Relaxed surfaces of TiSbZn2Mo2Fe2Ru4 (I4/mmm)

Miller indices refer to the conventional cell with roughly a = 4.3 Å, c = 18.1 Å. A slab's termination, or an adsorbate's site, needn't be the most stable one. Unless it was free, the lattice is the bulk crystal's, which may come from another functional.

A (001) slab (8 Fe, 8 Mo, 16 Ru, 4 Sb, 4 Ti and 8 Zn atoms), relaxed in r2SCAN:
48
Lattice="6.0943 0 0 0 6.0943 0 0 0 32.8164" pbc="T T F"
Sb 0 0 7.187
Ti 3.047 0 7.656
Ru 1.532 1.518 8.966
Ru 4.562 1.518 8.966
Ru 1.532 4.576 8.966
Ru 4.562 4.576 8.966
Mo 0 0 10.3
Mo 3.047 3.047 10.343
Zn 3.047 0 10.484
Zn 0 3.047 10.457
Fe 1.516 1.526 11.863
Fe 4.579 1.526 11.863
Fe 1.516 4.569 11.863
Fe 4.579 4.569 11.863
Mo 3.047 0 13.232
Mo 0 3.047 13.211
Zn 0 0 13.269
Zn 3.047 3.047 13.272
Ru 1.523 1.523 14.814
Ru 4.571 1.523 14.814
Ru 1.523 4.571 14.814
Ru 4.571 4.571 14.814
Ti 0 0 16.404
Sb 3.047 0 16.409
Sb 0 3.047 16.407
Ti 3.047 3.047 16.412
Ru 1.524 1.524 18.001
Ru 4.57 1.524 18.001
Ru 1.524 4.57 18.001
Ru 4.57 4.57 18.001
Zn 0 0 19.544
Zn 3.047 3.047 19.546
Mo 3.047 0 19.605
Mo 0 3.047 19.583
Fe 1.531 1.522 20.952
Fe 4.563 1.522 20.952
Fe 1.531 4.573 20.952
Fe 4.563 4.573 20.952
Zn 0 3.047 22.332
Zn 3.047 0 22.358
Mo 0 0 22.472
Mo 3.047 3.047 22.515
Ru 1.515 1.529 23.85
Ru 4.58 1.529 23.85
Ru 1.515 4.565 23.85
Ru 4.58 4.565 23.85
Ti 0 3.047 25.159
Sb 3.047 3.047 25.629

A (001) slab (4 Fe, 4 Mo, 8 Ru, 2 Sb, 2 Ti and 4 Zn atoms, net moment 1.5 μB), relaxed in r2SCAN with the first 12 atoms held:
24
Lattice="4.3093 0 0 0 4.3093 0 0 0 31.2267" pbc="T T F"
Fe 2.155 0 11.879
Fe 0 2.155 11.879
Mo 2.155 2.155 13.215
Zn 0 0 13.304
Ru 2.155 0 14.818
Ru 0 2.155 14.818
Ti 0 0 16.408
Sb 2.155 2.155 16.408
Ru 2.155 0 17.998
Ru 0 2.155 17.998
Zn 0 0 19.513
Mo 2.155 2.155 19.602
Sb 0 0 7.114
Ti 2.155 2.155 7.527
Ru 2.155 0 8.894
Ru 0 2.155 8.894
Mo 0 0 10.527
Zn 2.155 2.155 10.471
Fe 2.155 0 20.945
Fe 0 2.155 20.945
Zn 2.155 2.155 22.34
Mo 0 0 22.512
Ru 2.155 0 23.713
Ru 0 2.155 23.713

A (100) slab (12 Fe, 12 Mo, 24 Ru, 6 Sb, 6 Ti and 12 Zn atoms), relaxed in r2SCAN:
72
Lattice="4.3093 0 0 0 18.1164 0 0 0 25.4733" pbc="T T F"
Sb 2.155 0 6.992
Zn 2.155 5.967 7.221
Zn 2.155 12.148 7.22
Fe 0 4.553 7.332
Fe 0 13.562 7.332
Ti 2.155 9.059 7.371
Ru 0 1.563 7.464
Mo 2.155 3.113 7.536
Ru 0 7.396 7.466
Ru 0 10.72 7.466
Mo 2.155 15.002 7.536
Ru 0 16.553 7.464
Ti 0 0 9.461
Ru 2.155 1.549 9.498
Zn 0 3.109 9.54
Fe 2.155 4.534 9.478
Mo 0 5.896 9.483
Ru 2.155 7.47 9.49
Sb 0 9.058 9.481
Ru 2.155 10.646 9.49
Mo 0 12.221 9.484
Fe 2.155 13.583 9.478
Zn 0 15.007 9.54
Ru 2.155 16.568 9.498
Zn 2.155 5.946 11.648
Ru 0 7.46 11.642
Ti 2.155 9.058 11.634
Ru 0 10.656 11.642
Zn 2.155 12.171 11.648
Sb 2.155 0 11.688
Ru 0 1.588 11.685
Mo 2.155 3.181 11.652
Fe 0 4.525 11.679
Fe 0 13.591 11.68
Mo 2.155 14.936 11.652
Ru 0 16.529 11.685
Ti 0 0 13.84
Ru 2.155 1.598 13.832
Zn 0 3.112 13.825
Fe 2.155 4.533 13.794
Mo 0 5.878 13.821
Ru 2.155 7.47 13.788
Sb 0 9.058 13.785
Ru 2.155 10.646 13.788
Mo 0 12.239 13.822
Fe 2.155 13.584 13.794
Zn 0 15.004 13.825
Ru 2.155 16.519 13.831
Zn 2.155 5.949 15.933
Zn 2.155 12.167 15.933
Sb 2.155 0 15.992
Ru 0 1.588 15.983
Mo 2.155 3.162 15.991
Fe 0 4.525 15.995
Ru 0 7.509 15.975
Ti 2.155 9.058 16.012
Ru 0 10.607 15.976
Fe 0 13.592 15.995
Mo 2.155 14.954 15.99
Ru 0 16.528 15.983
Mo 0 5.945 17.937
Mo 0 12.173 17.938
Ru 2.155 1.662 18.007
Ru 2.155 7.495 18.009
Ru 2.155 10.622 18.009
Ru 2.155 16.454 18.007
Ti 0 0 18.102
Fe 2.155 4.505 18.141
Fe 2.155 13.612 18.141
Zn 0 3.091 18.253
Zn 0 15.026 18.253
Sb 0 9.058 18.481

A (101) slab (12 Fe, 12 Mo, 24 Ru, 6 Sb, 6 Ti and 12 Zn atoms, net moment 2.2 μB), relaxed in r2SCAN:
72
Lattice="4.3093 0 0 0 18.6219 0 0 0 27.2771" pbc="T T F"
Sb 2.155 18.199 7.306
Ru 2.155 10.677 7.784
Ru 0 1.169 7.914
Mo 2.155 2.533 8.242
Fe 0 3.971 8.368
Mo 0 11.841 8.358
Fe 2.155 13.353 8.413
Zn 2.155 5.358 8.619
Zn 0 14.729 8.684
Ru 0 6.687 9.137
Ru 2.155 16.112 9.126
Ti 0 17.611 9.32
Ti 2.155 8.331 9.375
Ru 0 9.795 9.7
Ru 2.155 0.572 9.844
Zn 2.155 11.358 10.241
Zn 0 2.068 10.265
Fe 2.155 3.45 10.49
Fe 0 12.782 10.545
Mo 0 4.769 10.778
Mo 2.155 14.079 10.833
Ru 2.155 6.27 11.168
Ru 0 15.572 11.211
Sb 0 7.809 11.507
Sb 2.155 17.123 11.538
Ru 0 0.033 11.91
Ru 2.155 9.332 11.86
Mo 0 10.924 12.234
Mo 2.155 1.599 12.285
Fe 0 2.911 12.628
Fe 2.155 12.233 12.616
Zn 2.155 4.3 12.923
Zn 0 13.618 12.973
Ru 0 5.769 13.253
Ru 2.155 15.089 13.299
Ti 2.155 7.306 13.626
Ti 0 16.638 13.651
Ru 0 8.855 13.978
Ru 2.155 18.175 14.024
Zn 2.155 10.326 14.304
Zn 0 1.022 14.354
Fe 2.155 2.411 14.649
Fe 0 11.711 14.661
Mo 0 3.723 14.992
Mo 2.155 13.02 15.043
Ru 2.155 5.289 15.367
Ru 0 14.612 15.417
Sb 0 6.821 15.739
Sb 2.155 16.135 15.77
Ru 2.155 8.372 16.066
Ru 0 17.673 16.109
Mo 0 9.865 16.444
Mo 2.155 0.553 16.499
Fe 2.155 11.162 16.732
Fe 0 1.872 16.787
Zn 2.155 3.254 17.012
Zn 0 12.586 17.036
Ru 0 4.75 17.433
Ru 2.155 14.149 17.577
Ti 0 15.613 17.902
Ti 2.155 6.332 17.957
Ru 2.155 17.257 18.14
Ru 0 7.832 18.151
Zn 2.155 9.214 18.593
Zn 0 18.586 18.658
Fe 2.155 1.351 18.91
Fe 0 10.591 18.864
Mo 2.155 12.103 18.919
Mo 0 2.789 19.035
Ru 2.155 4.153 19.363
Ru 0 13.266 19.493
Sb 0 5.745 19.971

A (102) slab (12 Fe, 12 Mo, 24 Ru, 6 Sb, 6 Ti and 12 Zn atoms, net moment 3.1 μB), relaxed in r2SCAN:
72
Lattice="4.3093 0 0 0 20.062 0 0 0 26.954" pbc="T T F"
Ru 0 6.442 7.535
Ru 0 16.162 7.721
Zn 2.155 17.5 7.958
Mo 2.155 7.517 8.312
Sb 0 13.566 8.508
Fe 0 18.74 8.56
Ti 0 4.022 8.676
Fe 0 8.927 8.761
Zn 2.155 10.184 9.23
Ru 2.155 5.225 9.265
Ru 2.155 15.132 9.326
Mo 2.155 19.877 9.352
Ru 0 1.235 9.865
Ru 0 11.348 9.954
Mo 0 16.512 9.967
Sb 2.155 2.684 10.117
Zn 0 6.594 10.084
Ti 2.155 12.838 10.444
Fe 2.155 17.81 10.615
Fe 2.155 7.876 10.659
Ru 0 4.176 11.135
Ru 0 14.237 11.223
Zn 0 19.044 11.214
Mo 0 9.049 11.298
Ru 2.155 0.415 11.798
Mo 2.155 5.626 11.909
Ru 2.155 10.441 11.909
Zn 2.155 15.595 11.877
Ti 0 1.836 12.426
Sb 0 11.886 12.511
Fe 0 6.868 12.568
Fe 0 16.879 12.582
Ru 2.155 3.245 13.019
Mo 2.155 18.129 13.095
Zn 2.155 8.175 13.203
Ru 2.155 13.307 13.158
Zn 0 4.633 13.751
Ru 0 19.563 13.796
Ru 0 9.563 13.935
Mo 0 14.741 13.859
Sb 2.155 0.922 14.443
Fe 2.155 5.94 14.386
Fe 2.155 15.991 14.372
Ti 2.155 10.972 14.528
Ru 0 2.367 15.045
Mo 0 7.182 15.045
Zn 0 17.275 15.077
Ru 0 12.393 15.156
Mo 2.155 3.759 15.656
Zn 2.155 13.826 15.74
Ru 2.155 18.633 15.731
Ru 2.155 8.632 15.819
Fe 0 4.932 16.295
Fe 0 15.06 16.339
Ti 0 20.032 16.51
Sb 0 10.124 16.837
Zn 2.155 6.214 16.87
Ru 2.155 1.46 17
Mo 2.155 16.358 16.987
Ru 2.155 11.573 17.089
Mo 0 12.993 17.602
Ru 0 17.738 17.628
Zn 0 2.624 17.724
Ru 0 7.583 17.689
Fe 2.155 3.881 18.193
Ti 2.155 8.786 18.278
Fe 2.155 14.13 18.394
Sb 2.155 19.304 18.446
Mo 0 5.291 18.642
Zn 0 15.37 18.996
Ru 2.155 16.708 19.234
Ru 2.155 6.366 19.419
